Relaxed surfaces of Pd2Ag2Al (I4/mmm)

Miller indices refer to the conventional cell with roughly a = 2.9 Å, c = 18.5 Å. A slab's termination, or an adsorbate's site, needn't be the most stable one. Unless it was free, the lattice is the bulk crystal's, which may come from another functional.

A (001) slab (4 Ag, 2 Al and 4 Pd atoms), relaxed in r2SCAN:
10
Lattice="2.9128 0 0 0 2.9128 0 0 0 30.6422" pbc="T T F"
Ag 0 0 7.261
Pd 1.456 1.456 9.231
Al 0 0 10.763
Pd 1.456 1.456 12.292
Ag 0 0 14.304
Ag 1.456 1.456 16.338
Pd 0 0 18.35
Al 1.456 1.456 19.88
Pd 0 0 21.411
Ag 1.456 1.456 23.381
